Relaxed structures from a DFT study of these cases:
- tetrakis(ethylmethylamido)hafnium adsorbed on a full inhibitor layer of pyridine (bound by pyridine → pyridine*; 2.5 per nm²) on bare Ru(0001)
- the reaction Hf(NEtMe)4 → C12H31HfN4* + H* (by C-H scission; Hf(NEtMe)4 = tetrakis(ethylmethylamido)hafnium) at a full inhibitor layer of pyridine (bound by pyridine → pyridine*; 2.5 per nm²) on bare Ru(0001)
- the reaction Hf(NEtMe)4 → Hf(NEtMe)3* + NEtMe* (Hf(NEtMe)4 = tetrakis(ethylmethylamido)hafnium) at a full inhibitor layer of pyridine (bound by pyridine → pyridine*; 2.5 per nm²) on bare Ru(0001)
- tetrakis(ethylmethylamido)hafnium adsorbed on a full inhibitor layer of pyridine (bound by pyridine → pyridine*; 2.5 per nm²), less one molecule per cell, on bare Ru(0001)
- the reaction Hf(NEtMe)4 → C12H31HfN4* + H* (by C-H scission; Hf(NEtMe)4 = tetrakis(ethylmethylamido)hafnium) at a full inhibitor layer of pyridine (bound by pyridine → pyridine*; 2.5 per nm²), less one molecule per cell, on bare Ru(0001)

They can include metastable forms and reference structures, such as a clean host or a free molecule. Learned potentials proposed many of the starting structures, and made any amorphous part.

A slab (C32H52HfN8Ru100), relaxed in r2SCAN+rVV10 with the first 50 atoms held:
193
Lattice="13.485 0 0 -6.7425 11.6784 0 0 0 30" pbc="T T F"
Ru 0 1.557 6
Ru 2.697 1.557 6
Ru 5.394 1.557 6
Ru 8.091 1.557 6
Ru 10.788 1.557 6
Ru -1.349 3.893 6
Ru 1.348 3.893 6
Ru 4.045 3.893 6
Ru 6.742 3.893 6
Ru 9.439 3.893 6
Ru -2.697 6.229 6
Ru 0 6.229 6
Ru 2.697 6.229 6
Ru 5.394 6.229 6
Ru 8.091 6.229 6
Ru -4.046 8.564 6
Ru -1.349 8.564 6
Ru 1.348 8.564 6
Ru 4.045 8.564 6
Ru 6.742 8.564 6
Ru -5.394 10.9 6
Ru -2.697 10.9 6
Ru 0 10.9 6
Ru 2.697 10.9 6
Ru 5.394 10.9 6
Ru 1.348 0.779 8.126
Ru 4.045 0.779 8.126
Ru 6.742 0.779 8.126
Ru 9.439 0.779 8.126
Ru 12.136 0.779 8.126
Ru 0 3.114 8.126
Ru 2.697 3.114 8.126
Ru 5.394 3.114 8.126
Ru 8.091 3.114 8.126
Ru 10.788 3.114 8.126
Ru -1.349 5.45 8.126
Ru 1.348 5.45 8.126
Ru 4.045 5.45 8.126
Ru 6.742 5.45 8.126
Ru 9.439 5.45 8.126
Ru -2.697 7.786 8.126
Ru 0 7.786 8.126
Ru 2.697 7.786 8.126
Ru 5.394 7.786 8.126
Ru 8.091 7.786 8.126
Ru -4.046 10.121 8.126
Ru -1.349 10.121 8.126
Ru 1.348 10.121 8.126
Ru 4.045 10.121 8.126
Ru 6.742 10.121 8.126
Ru -0.018 1.565 10.247
Ru 2.722 1.554 10.239
Ru 8.09 1.55 10.223
Ru 10.79 1.552 10.248
Ru 1.339 3.874 10.232
Ru 6.74 3.89 10.227
Ru 9.444 3.89 10.246
Ru -0.013 6.214 10.237
Ru 5.391 6.229 10.249
Ru -4.045 8.561 10.244
Ru -1.356 8.558 10.246
Ru 1.353 8.571 10.247
Ru 4.048 8.559 10.232
Ru 2.685 10.89 10.249
Ru 5.403 1.565 10.266
Ru -1.35 3.887 10.262
Ru 4.048 3.881 10.261
Ru -2.699 6.218 10.251
Ru 2.703 6.214 10.251
Ru 8.088 6.224 10.256
Ru 6.738 8.559 10.254
Ru -5.396 10.871 10.262
Ru -2.697 10.902 10.265
Ru 0.009 10.892 10.268
Ru 5.408 10.897 10.255
Ru 1.334 0.768 12.247
Ru 4.066 0.801 12.308
Ru 9.454 0.796 12.284
Ru 12.125 0.803 12.289
Ru 2.627 3.111 12.33
Ru 8.101 3.117 12.316
Ru 10.795 3.074 12.283
Ru 1.328 5.442 12.251
Ru 4.023 5.441 12.278
Ru 6.727 5.444 12.297
Ru 9.417 5.418 12.277
Ru 2.649 7.721 12.343
Ru -2.682 7.756 12.308
Ru 0 7.774 12.257
Ru 5.369 7.774 12.349
Ru -1.321 10.091 12.299
Ru 4.073 10.171 12.35
Ru 6.748 10.158 12.297
Ru 6.738 0.721 12.385
Ru 0.042 3.082 12.364
Ru 5.346 3.13 12.38
Ru -1.36 5.426 12.388
Ru 8.081 7.757 12.372
Ru 1.38 10.052 12.374
Ru -4.049 10.173 12.405
N 1.366 3.038 14.082
H 1.572 0.932 14.261
C -2.773 9.301 14.297
C 7.643 1.426 14.353
C 7.727 2.88 14.409
C 6.454 3.583 14.358
H 1.405 5.146 14.394
C -4.214 7.43 14.423
C 3.664 7.38 14.407
N -2.92 7.931 14.371
N 4.877 8.053 14.416
C 4.753 9.443 14.427
C 2.255 9.459 14.442
C 6.371 0.757 14.514
C 5.214 2.853 14.504
N -1.444 5.392 14.538
C 2.385 8.002 14.499
C 8.116 8.253 14.516
H -1.742 9.644 14.484
C -5.166 9.691 14.459
C -3.841 10.223 14.53
C 3.531 10.162 14.504
H 8.542 0.869 14.63
H 11.095 3.551 14.63
H 6.452 4.651 14.608
H 3.741 6.32 14.663
H 9.214 6.383 14.726
H -0.513 7.225 14.683
H 5.651 9.966 14.735
H -5.969 10.34 14.794
C 1.42 1.827 14.907
H 4.352 3.41 14.869
H 1.57 7.419 14.914
H 7.192 7.864 14.93
H -3.625 11.2 14.948
H 3.564 11.17 14.903
H -0.341 11.425 14.92
N 5.233 1.497 14.964
H 8.542 3.329 14.97
C 1.467 4.197 14.959
H 1.425 9.893 15.005
H -0.692 1.49 15.143
C -1.996 4.374 15.228
C -0.94 6.411 15.261
H 2.335 1.861 15.525
H 2.43 4.195 15.487
H 0.663 4.23 15.703
C 0.201 1.558 15.775
H 0.332 0.611 16.306
H 0.046 2.339 16.521
C -2.047 4.332 16.61
C -0.922 6.429 16.646
H -1.689 10.131 16.556
H 5.201 4.578 16.812
H 3.554 5.158 16.962
Hf 5.031 1.605 17.062
H 10.985 3.474 17.092
H -4.117 9.653 17.12
H 8.707 0.816 17.22
H -0.476 7.276 17.155
H 8.591 3.148 17.347
C -1.494 5.375 17.345
H -3.05 8.26 17.305
H 0.506 11.521 17.251
C 4.329 4.567 17.478
N 3.881 3.189 17.634
C -2.064 10.164 17.584
N 6.949 1.869 17.665
H 7.078 3.962 17.745
C -3.282 9.253 17.697
C 7.762 0.666 17.768
H 1.862 3.751 17.89
N -2.308 11.55 17.935
C 7.682 3.079 17.963
H -1.257 9.761 18.225
H 2.222 2.065 18.271
C 2.614 3.084 18.337
H -1.508 5.365 18.428
H 5.094 6.26 18.581
H -3.6 9.142 18.735
C 4.685 5.268 18.786
H 7.99 3.146 19.017
C 8.055 0.225 19.198
H 1.906 10.986 19.205
C 4.022 0.047 19.319
H 5.427 4.694 19.345
H 2.69 3.34 19.402
H 3.806 5.396 19.42
H -3.76 11.424 19.5
H 4.105 1.1 19.618
H 7.12 0.039 19.731
H 8.612 0.987 19.747
H -2.079 11.148 20.002

A slab (C32H52HfN8Ru100), relaxed in r2SCAN+rVV10 with the first 50 atoms held:
193
Lattice="13.485 0 0 -6.7425 11.6784 0 0 0 30" pbc="T T F"
Ru 0 1.557 6
Ru 2.697 1.557 6
Ru 5.394 1.557 6
Ru 8.091 1.557 6
Ru 10.788 1.557 6
Ru -1.349 3.893 6
Ru 1.348 3.893 6
Ru 4.045 3.893 6
Ru 6.742 3.893 6
Ru 9.439 3.893 6
Ru -2.697 6.229 6
Ru 0 6.229 6
Ru 2.697 6.229 6
Ru 5.394 6.229 6
Ru 8.091 6.229 6
Ru -4.046 8.564 6
Ru -1.349 8.564 6
Ru 1.348 8.564 6
Ru 4.045 8.564 6
Ru 6.742 8.564 6
Ru -5.394 10.9 6
Ru -2.697 10.9 6
Ru 0 10.9 6
Ru 2.697 10.9 6
Ru 5.394 10.9 6
Ru 1.348 0.779 8.126
Ru 4.045 0.779 8.126
Ru 6.742 0.779 8.126
Ru 9.439 0.779 8.126
Ru 12.136 0.779 8.126
Ru 0 3.114 8.126
Ru 2.697 3.114 8.126
Ru 5.394 3.114 8.126
Ru 8.091 3.114 8.126
Ru 10.788 3.114 8.126
Ru -1.349 5.45 8.126
Ru 1.348 5.45 8.126
Ru 4.045 5.45 8.126
Ru 6.742 5.45 8.126
Ru 9.439 5.45 8.126
Ru -2.697 7.786 8.126
Ru 0 7.786 8.126
Ru 2.697 7.786 8.126
Ru 5.394 7.786 8.126
Ru 8.091 7.786 8.126
Ru -4.046 10.121 8.126
Ru -1.349 10.121 8.126
Ru 1.348 10.121 8.126
Ru 4.045 10.121 8.126
Ru 6.742 10.121 8.126
Ru -0.014 1.566 10.246
Ru 8.094 1.563 10.225
Ru 1.339 3.876 10.237
Ru 6.743 3.887 10.24
Ru 9.443 3.89 10.246
Ru -0.014 6.215 10.239
Ru 2.703 6.213 10.246
Ru 5.389 6.231 10.241
Ru -4.042 8.562 10.247
Ru 1.354 8.566 10.24
Ru 4.05 8.559 10.236
Ru 2.687 10.895 10.236
Ru 5.412 10.897 10.249
Ru 2.726 1.554 10.251
Ru 5.397 1.566 10.254
Ru 10.79 1.555 10.252
Ru -1.352 3.89 10.26
Ru 4.043 3.884 10.259
Ru -2.699 6.222 10.253
Ru 8.089 6.222 10.258
Ru -1.356 8.556 10.251
Ru 6.734 8.561 10.253
Ru -5.391 10.873 10.267
Ru -2.698 10.906 10.27
Ru 0.008 10.883 10.251
Ru 6.769 0.699 12.338
Ru 1.337 0.77 12.251
Ru 9.459 0.802 12.277
Ru 12.137 0.799 12.284
Ru 2.615 3.128 12.335
Ru 8.082 3.118 12.35
Ru 10.791 3.067 12.284
Ru 1.332 5.446 12.253
Ru 4.026 5.443 12.276
Ru 9.401 5.413 12.281
Ru 6.722 5.457 12.284
Ru 2.651 7.715 12.338
Ru -2.686 7.753 12.322
Ru -0.001 7.775 12.263
Ru -1.31 10.086 12.287
Ru 4.081 10.177 12.345
Ru 6.748 10.159 12.298
Ru 4.097 0.8 12.362
Ru 0.036 3.09 12.356
Ru 5.352 3.148 12.377
Ru -1.362 5.422 12.39
Ru 8.075 7.749 12.37
Ru 5.361 7.777 12.366
Ru 1.387 10.049 12.357
Ru -4.042 10.163 12.387
N 1.331 3.025 14.092
H 1.529 0.905 14.238
C 6.195 0.557 14.39
C 7.462 1.24 14.381
C 5.025 2.646 14.427
C 7.552 2.697 14.43
C 9.211 7.358 14.408
C 3.578 7.465 14.421
N -2.981 7.874 14.389
N 4.79 8.141 14.414
C -2.842 9.239 14.382
C 2.145 9.533 14.428
C 4.652 9.534 14.428
C -5.247 9.605 14.427
C 6.268 3.377 14.451
H 1.413 5.116 14.465
N -1.504 5.355 14.538
C 2.296 8.076 14.488
C 8.051 8.172 14.513
C -3.927 10.151 14.529
C 3.421 10.238 14.491
N 4.933 1.217 14.625
H 10.988 3.533 14.586
H -1.827 9.582 14.61
H 8.328 0.677 14.723
H 4.106 3.162 14.72
H 9.159 6.307 14.697
H 3.654 6.411 14.686
H -0.553 7.17 14.73
H 7.421 10.252 14.736
H 6.248 4.412 14.777
H 5.537 10.066 14.757
H -0.544 11.215 14.763
C 1.328 1.794 14.885
H 1.484 7.484 14.892
H 7.122 7.779 14.91
H -3.741 11.138 14.937
H 3.449 11.253 14.873
H -0.8 1.479 14.982
H 8.356 3.131 15.023
C 1.406 4.156 15.01
H 1.326 9.951 15.019
C -2.109 4.348 15.199
C -1.016 6.362 15.287
H 2.193 1.794 15.571
H 2.33 4.113 15.607
C 0.055 1.513 15.668
H 0.559 4.188 15.703
H 4.451 4.889 15.824
H 0.139 0.547 16.174
H -0.135 2.273 16.428
C -2.233 4.307 16.576
H 5.696 6.818 16.587
C -1.063 6.377 16.671
Hf 4.901 1.734 16.754
H 6.749 5.402 16.752
C 4.627 4.973 16.899
H -5.101 10.45 16.938
H 10.749 3.464 17.033
H -0.461 10.787 17.018
H 1.235 11.235 16.963
C 5.837 5.876 17.124
H -0.626 7.213 17.203
H -2.561 10.519 17.227
H 8.647 1.787 17.313
C -1.692 5.337 17.339
H 3.732 5.466 17.317
N 4.748 3.635 17.446
N 6.67 1.096 17.523
C 0.306 11.373 17.543
N 3.409 0.714 17.709
H 7.468 3.014 17.8
C 7.753 1.969 17.931
H -4.399 9.129 17.87
C -4.579 10.206 17.863
C -3.253 10.957 17.957
H 5.982 6.107 18.181
H 1.379 1.019 18.255
H 2.407 2.445 18.337
H -1.758 5.325 18.42
C 2.387 1.367 18.508
H -5.234 10.442 18.702
C 4.818 3.631 18.902
H 0.751 9.726 18.875
C 0.492 10.785 18.938
H 8.044 1.829 18.981
H -2.819 10.766 18.953
H 4.855 2.603 19.285
H 3.938 4.115 19.35
H 5.713 4.139 19.28
H -0.427 10.885 19.519
H 1.295 11.287 19.479
H 2.534 1.191 19.586

A slab (C20H20N4Ru100), relaxed in r2SCAN+rVV10 with the first 50 atoms held:
144
Lattice="13.485 0 0 -6.7425 11.6784 0 0 0 22.5" pbc="T T F"
Ru 0 1.557 6
Ru 2.697 1.557 6
Ru 5.394 1.557 6
Ru 8.091 1.557 6
Ru 10.788 1.557 6
Ru -1.349 3.893 6
Ru 1.348 3.893 6
Ru 4.045 3.893 6
Ru 6.742 3.893 6
Ru 9.439 3.893 6
Ru -2.697 6.229 6
Ru 0 6.229 6
Ru 2.697 6.229 6
Ru 5.394 6.229 6
Ru 8.091 6.229 6
Ru -4.046 8.564 6
Ru -1.349 8.564 6
Ru 1.348 8.564 6
Ru 4.045 8.564 6
Ru 6.742 8.564 6
Ru -5.394 10.9 6
Ru -2.697 10.9 6
Ru 0 10.9 6
Ru 2.697 10.9 6
Ru 5.394 10.9 6
Ru 1.348 0.779 8.126
Ru 4.045 0.779 8.126
Ru 6.742 0.779 8.126
Ru 9.439 0.779 8.126
Ru 12.136 0.779 8.126
Ru 0 3.114 8.126
Ru 2.697 3.114 8.126
Ru 5.394 3.114 8.126
Ru 8.091 3.114 8.126
Ru 10.788 3.114 8.126
Ru -1.349 5.45 8.126
Ru 1.348 5.45 8.126
Ru 4.045 5.45 8.126
Ru 6.742 5.45 8.126
Ru 9.439 5.45 8.126
Ru -2.697 7.786 8.126
Ru 0 7.786 8.126
Ru 2.697 7.786 8.126
Ru 5.394 7.786 8.126
Ru 8.091 7.786 8.126
Ru -4.046 10.121 8.126
Ru -1.349 10.121 8.126
Ru 1.348 10.121 8.126
Ru 4.045 10.121 8.126
Ru 6.742 10.121 8.126
Ru 2.704 1.556 10.24
Ru 5.394 1.561 10.248
Ru 8.091 1.564 10.248
Ru 10.789 1.555 10.248
Ru -0.003 6.218 10.238
Ru 5.393 6.236 10.228
Ru -4.044 8.557 10.239
Ru 4.049 8.559 10.234
Ru 2.682 10.907 10.223
Ru 5.408 10.901 10.246
Ru 0.006 1.556 10.258
Ru -1.348 3.891 10.252
Ru 1.348 3.887 10.253
Ru 4.054 3.879 10.267
Ru 6.743 3.882 10.255
Ru 9.443 3.898 10.258
Ru -2.694 6.218 10.254
Ru 2.703 6.212 10.25
Ru 8.095 6.232 10.26
Ru -1.346 8.563 10.253
Ru 1.357 8.569 10.253
Ru 6.732 8.564 10.254
Ru -5.387 10.89 10.253
Ru -2.695 10.899 10.254
Ru 0.012 10.891 10.259
Ru 1.322 0.792 12.291
Ru 4.041 0.767 12.338
Ru 9.464 0.812 12.282
Ru 12.17 0.802 12.287
Ru 0.017 3.079 12.289
Ru 2.654 3.139 12.308
Ru 10.768 3.08 12.285
Ru 8.113 3.15 12.315
Ru 1.362 5.4 12.275
Ru 4.033 5.436 12.285
Ru 9.419 5.412 12.305
Ru 6.72 5.469 12.272
Ru 2.647 7.716 12.328
Ru -2.676 7.766 12.316
Ru -0.002 7.779 12.268
Ru -4.035 10.132 12.345
Ru -1.304 10.093 12.284
Ru 4.072 10.18 12.327
Ru 6.748 10.168 12.293
Ru 6.77 0.743 12.366
Ru 5.42 3.162 12.393
Ru -1.318 5.413 12.387
Ru 5.356 7.807 12.373
Ru 8.041 7.761 12.379
Ru 1.392 10.062 12.37
C 9.357 7.119 14.338
C 5.757 0.385 14.405
N 4.434 0.848 14.417
C 4.269 2.211 14.417
C 6.679 2.659 14.43
C 3.661 7.515 14.435
N -2.96 7.853 14.387
N 4.807 8.284 14.418
C 7.967 9.116 14.428
C -3.08 9.231 14.415
C 2.054 9.456 14.434
C 4.551 9.671 14.412
C 6.896 1.232 14.494
C 5.339 3.153 14.543
N -1.212 5.33 14.543
H 9.494 6.047 14.546
C 8.061 7.692 14.523
C 2.328 8.013 14.479
C -4.321 9.917 14.496
C 3.261 10.264 14.467
H 3.252 2.549 14.637
H 7.499 3.318 14.719
H -1.881 3.374 14.658
H 3.819 6.468 14.696
H -0.557 7.281 14.667
H 7.035 9.569 14.74
H -2.174 9.742 14.72
H -0.864 11.036 14.732
H 5.37 10.29 14.761
H 3.2 11.287 14.828
H 7.82 0.858 14.92
H 7.235 7.114 14.919
H 1.579 7.347 14.887
H -4.347 10.917 14.911
H 5.14 4.136 14.952
H 1.21 9.808 15.031
C -1.51 4.215 15.24
C -0.752 6.382 15.243
C -1.336 4.109 16.607
C -0.533 6.349 16.609
H -1.59 3.178 17.098
H -0.143 7.231 17.102
C -0.827 5.191 17.313
H -0.667 5.133 18.383

A slab (C27H47HfN7Ru100), relaxed in r2SCAN+rVV10 with the first 50 atoms held:
182
Lattice="13.485 0 0 -6.7425 11.6784 0 0 0 30" pbc="T T F"
Ru 0 1.557 6
Ru 2.697 1.557 6
Ru 5.394 1.557 6
Ru 8.091 1.557 6
Ru 10.788 1.557 6
Ru -1.349 3.893 6
Ru 1.348 3.893 6
Ru 4.045 3.893 6
Ru 6.742 3.893 6
Ru 9.439 3.893 6
Ru -2.697 6.229 6
Ru 0 6.229 6
Ru 2.697 6.229 6
Ru 5.394 6.229 6
Ru 8.091 6.229 6
Ru -4.046 8.564 6
Ru -1.349 8.564 6
Ru 1.348 8.564 6
Ru 4.045 8.564 6
Ru 6.742 8.564 6
Ru -5.394 10.9 6
Ru -2.697 10.9 6
Ru 0 10.9 6
Ru 2.697 10.9 6
Ru 5.394 10.9 6
Ru 1.348 0.779 8.126
Ru 4.045 0.779 8.126
Ru 6.742 0.779 8.126
Ru 9.439 0.779 8.126
Ru 12.136 0.779 8.126
Ru 0 3.114 8.126
Ru 2.697 3.114 8.126
Ru 5.394 3.114 8.126
Ru 8.091 3.114 8.126
Ru 10.788 3.114 8.126
Ru -1.349 5.45 8.126
Ru 1.348 5.45 8.126
Ru 4.045 5.45 8.126
Ru 6.742 5.45 8.126
Ru 9.439 5.45 8.126
Ru -2.697 7.786 8.126
Ru 0 7.786 8.126
Ru 2.697 7.786 8.126
Ru 5.394 7.786 8.126
Ru 8.091 7.786 8.126
Ru -4.046 10.121 8.126
Ru -1.349 10.121 8.126
Ru 1.348 10.121 8.126
Ru 4.045 10.121 8.126
Ru 6.742 10.121 8.126
Ru -0.005 1.55 10.238
Ru 2.702 1.551 10.234
Ru 10.788 1.563 10.234
Ru -1.359 3.881 10.239
Ru 1.354 3.896 10.237
Ru -2.715 6.225 10.236
Ru 0.012 6.224 10.221
Ru -4.047 8.571 10.247
Ru -1.355 8.568 10.241
Ru 4.047 8.56 10.238
Ru 6.749 8.562 10.244
Ru -2.69 10.897 10.246
Ru 5.396 1.558 10.263
Ru 8.093 1.559 10.253
Ru 4.052 3.896 10.266
Ru 6.742 3.888 10.261
Ru 9.446 3.886 10.258
Ru 2.699 6.223 10.252
Ru 5.392 6.222 10.255
Ru 8.08 6.228 10.26
Ru 1.35 8.571 10.252
Ru -5.39 10.887 10.257
Ru -0.004 10.901 10.265
Ru 2.692 10.89 10.252
Ru 5.39 10.888 10.271
Ru 1.361 0.78 12.267
Ru 4.044 0.819 12.292
Ru 6.748 0.777 12.321
Ru 9.449 0.808 12.28
Ru 12.148 0.768 12.28
Ru 0.013 3.048 12.33
Ru 2.732 3.093 12.286
Ru 5.408 3.115 12.304
Ru 8.101 3.109 12.3
Ru 1.32 5.404 12.348
Ru 4.04 5.406 12.311
Ru 6.734 5.405 12.321
Ru 9.406 5.429 12.282
Ru -1.389 5.46 12.313
Ru -2.687 7.777 12.307
Ru -0.009 7.784 12.263
Ru 5.402 7.764 12.321
Ru -1.308 10.119 12.308
Ru 1.318 10.134 12.314
Ru 6.755 10.174 12.288
Ru 10.793 3.092 12.403
Ru 2.632 7.762 12.376
Ru 8.099 7.777 12.374
Ru 4.043 10.141 12.36
Ru -4.062 10.188 12.431
C 3.85 7.14 14.325
C -1.875 3.525 14.44
C 0.63 3.645 14.413
N 0.686 5.039 14.365
C -0.561 5.666 14.394
C -4.238 7.479 14.412
N 5.042 7.849 14.393
N -2.903 7.889 14.389
C -2.68 9.246 14.362
C 2.487 9.162 14.417
C 4.933 9.227 14.437
H 7.071 0.818 14.519
C -0.566 2.882 14.484
C -1.802 4.982 14.465
H 3.951 6.067 14.542
C 2.562 7.735 14.515
C 8.15 8.37 14.507
H -1.636 9.537 14.54
C -5.05 9.796 14.491
C 3.703 9.932 14.512
C -3.696 10.229 14.567
H 1.564 3.17 14.695
H 6.921 5.29 14.705
H 9.097 6.444 14.709
H -0.546 6.718 14.684
H 1.545 9.648 14.681
H 5.838 9.741 14.739
H -5.81 10.492 14.831
H -0.496 1.864 14.854
H -2.639 5.542 14.855
H 1.75 7.133 14.906
H 7.213 8.01 14.915
H 3.679 10.93 14.932
H -3.428 11.207 14.947
H 10.821 3.059 15.03
H 3.574 3.678 15.218
H 8.175 1.936 15.333
H 4.77 2.404 15.294
H 8.378 0.172 15.523
C 7.644 0.992 15.476
H 9.044 4.3 15.541
H -1.242 11.278 15.728
H 3.112 2.055 15.791
C 3.905 2.824 15.831
H 5.501 5.183 15.771
C 6.583 5.313 15.777
H 6.806 6.323 16.15
H 2.27 5.048 16.499
N 6.759 1.014 16.601
N 7.226 4.292 16.561
C 8.664 4.466 16.567
C -0.721 11.447 16.687
H 8.914 5.511 16.818
H -0.017 10.604 16.798
N 4.252 3.183 17.191
H 9.185 2.489 17.326
Hf 6.207 2.783 17.506
C 9.387 3.545 17.537
H 10.466 3.691 17.462
C 2.656 5.068 17.521
H 3.471 5.795 17.566
H 4.265 0.533 17.707
C -1.727 11.423 17.824
H 2.301 2.98 17.932
H -2.25 10.466 17.852
C 3.143 3.692 17.973
H 1.846 5.418 18.166
H 9.083 3.746 18.566
H -1.233 11.564 18.79
H 3.458 3.742 19.02
H 5.968 4.777 19.39
N 6.625 2.782 19.491
H 7.609 0.978 19.723
C 6.362 4.062 20.125
C 7.312 1.831 20.341
H 7.279 4.506 20.543
H 8.246 2.278 20.723
H 5.62 4.001 20.931
H 5.549 0.885 21.171
C 6.482 1.334 21.521
H 7.034 0.584 22.091
H 6.229 2.147 22.204

A slab (C27H47HfN7Ru100), relaxed in r2SCAN+rVV10 with the first 50 atoms held:
182
Lattice="13.485 0 0 -6.7425 11.6784 0 0 0 30" pbc="T T F"
Ru 0 1.557 6
Ru 2.697 1.557 6
Ru 5.394 1.557 6
Ru 8.091 1.557 6
Ru 10.788 1.557 6
Ru -1.349 3.893 6
Ru 1.348 3.893 6
Ru 4.045 3.893 6
Ru 6.742 3.893 6
Ru 9.439 3.893 6
Ru -2.697 6.229 6
Ru 0 6.229 6
Ru 2.697 6.229 6
Ru 5.394 6.229 6
Ru 8.091 6.229 6
Ru -4.046 8.564 6
Ru -1.349 8.564 6
Ru 1.348 8.564 6
Ru 4.045 8.564 6
Ru 6.742 8.564 6
Ru -5.394 10.9 6
Ru -2.697 10.9 6
Ru 0 10.9 6
Ru 2.697 10.9 6
Ru 5.394 10.9 6
Ru 1.348 0.779 8.126
Ru 4.045 0.779 8.126
Ru 6.742 0.779 8.126
Ru 9.439 0.779 8.126
Ru 12.136 0.779 8.126
Ru 0 3.114 8.126
Ru 2.697 3.114 8.126
Ru 5.394 3.114 8.126
Ru 8.091 3.114 8.126
Ru 10.788 3.114 8.126
Ru -1.349 5.45 8.126
Ru 1.348 5.45 8.126
Ru 4.045 5.45 8.126
Ru 6.742 5.45 8.126
Ru 9.439 5.45 8.126
Ru -2.697 7.786 8.126
Ru 0 7.786 8.126
Ru 2.697 7.786 8.126
Ru 5.394 7.786 8.126
Ru 8.091 7.786 8.126
Ru -4.046 10.121 8.126
Ru -1.349 10.121 8.126
Ru 1.348 10.121 8.126
Ru 4.045 10.121 8.126
Ru 6.742 10.121 8.126
Ru -0.008 1.55 10.239
Ru 2.701 1.551 10.232
Ru 10.787 1.564 10.24
Ru -1.36 3.879 10.242
Ru 1.355 3.893 10.236
Ru -2.715 6.224 10.236
Ru 0.011 6.224 10.221
Ru -4.047 8.571 10.246
Ru -1.354 8.566 10.24
Ru 4.048 8.559 10.237
Ru 6.749 8.56 10.243
Ru -2.69 10.897 10.247
Ru 5.396 1.557 10.258
Ru 8.09 1.559 10.254
Ru 4.051 3.895 10.262
Ru 6.744 3.887 10.265
Ru 9.448 3.886 10.257
Ru 2.701 6.224 10.252
Ru 5.393 6.221 10.256
Ru 8.08 6.227 10.26
Ru 1.35 8.57 10.252
Ru -5.391 10.887 10.256
Ru -0.001 10.9 10.259
Ru 2.691 10.89 10.255
Ru 5.39 10.887 10.273
Ru 1.354 0.779 12.267
Ru 4.051 0.815 12.289
Ru 6.738 0.774 12.301
Ru 9.431 0.81 12.294
Ru 12.152 0.769 12.282
Ru 0.014 3.049 12.332
Ru 2.732 3.092 12.285
Ru 5.412 3.108 12.303
Ru 8.097 3.102 12.305
Ru 1.326 5.408 12.34
Ru 4.041 5.405 12.308
Ru 6.736 5.404 12.325
Ru 9.409 5.428 12.283
Ru -1.386 5.458 12.313
Ru -2.683 7.776 12.303
Ru -0.005 7.781 12.266
Ru 5.403 7.763 12.322
Ru -1.303 10.125 12.309
Ru 1.311 10.141 12.32
Ru 6.755 10.173 12.289
Ru 10.794 3.094 12.41
Ru 2.64 7.759 12.367
Ru 8.104 7.78 12.371
Ru 4.04 10.142 12.356
Ru -4.062 10.188 12.424
C 3.851 7.151 14.339
C -1.825 3.549 14.445
C 0.68 3.671 14.411
N 0.734 5.064 14.365
C -0.512 5.69 14.386
C -4.2 7.477 14.401
N 5.06 7.831 14.396
N -2.87 7.896 14.384
C 2.541 9.215 14.404
C 4.986 9.21 14.427
C -2.655 9.256 14.352
C -0.516 2.907 14.49
C -1.753 5.006 14.466
C 2.579 7.784 14.508
C 8.179 8.359 14.504
H -1.614 9.556 14.537
C -5.028 9.787 14.494
C 3.776 9.95 14.505
H 7.023 5.249 14.641
H 3.923 6.081 14.569
C -3.678 10.229 14.558
H 1.618 3.196 14.688
H 9.142 6.44 14.689
H -0.499 6.744 14.669
H 1.615 9.727 14.678
H 5.904 9.704 14.72
H 8.478 0.592 14.824
H -5.788 10.479 14.842
H -0.444 1.891 14.866
H -2.586 5.569 14.862
H 1.754 7.209 14.91
H 7.251 7.988 14.922
H 3.784 10.944 14.932
H -3.411 11.209 14.934
H 10.873 3.087 15.041
H 4.95 2.165 15.101
H 3.765 3.455 15.079
H -0.227 11.008 15.431
H 3.286 1.818 15.579
H 5.56 4.954 15.604
H 8.902 2.022 15.747
C 4.09 2.573 15.659
H 9.228 4.475 15.691
C 6.611 5.23 15.692
C 8.546 0.995 15.857
H 6.667 6.265 16.059
H 9.313 0.411 16.394
N 7.267 0.945 16.529
N 7.326 4.312 16.534
H 2.469 4.769 16.468
C -0.032 11.288 16.484
C 8.723 4.679 16.653
H 8.806 5.767 16.812
H 4.656 0.149 16.932
H 0.714 10.564 16.858
N 4.44 2.862 17.029
H -1.695 10.134 17.246
Hf 6.432 2.639 17.335
C -1.308 11.153 17.297
C 2.826 4.702 17.498
H 3.63 5.432 17.627
H 2.489 2.584 17.739
H 9.401 2.884 17.7
C 3.323 3.299 17.843
C 9.462 3.974 17.778
H 10.52 4.242 17.753
H 1.996 4.987 18.148
H -1.126 11.392 18.349
H 9.056 4.258 18.75
H 3.63 3.269 18.893
N 6.756 2.626 19.334
H 6.007 4.589 19.31
H 7.801 0.852 19.531
C 6.387 3.848 20.025
C 7.434 1.659 20.174
H 7.252 4.304 20.532
H 8.324 2.124 20.632
H 5.601 3.699 20.777
H 5.668 0.605 20.85
C 6.561 1.066 21.277
H 7.111 0.305 21.834
H 6.241 1.828 21.989
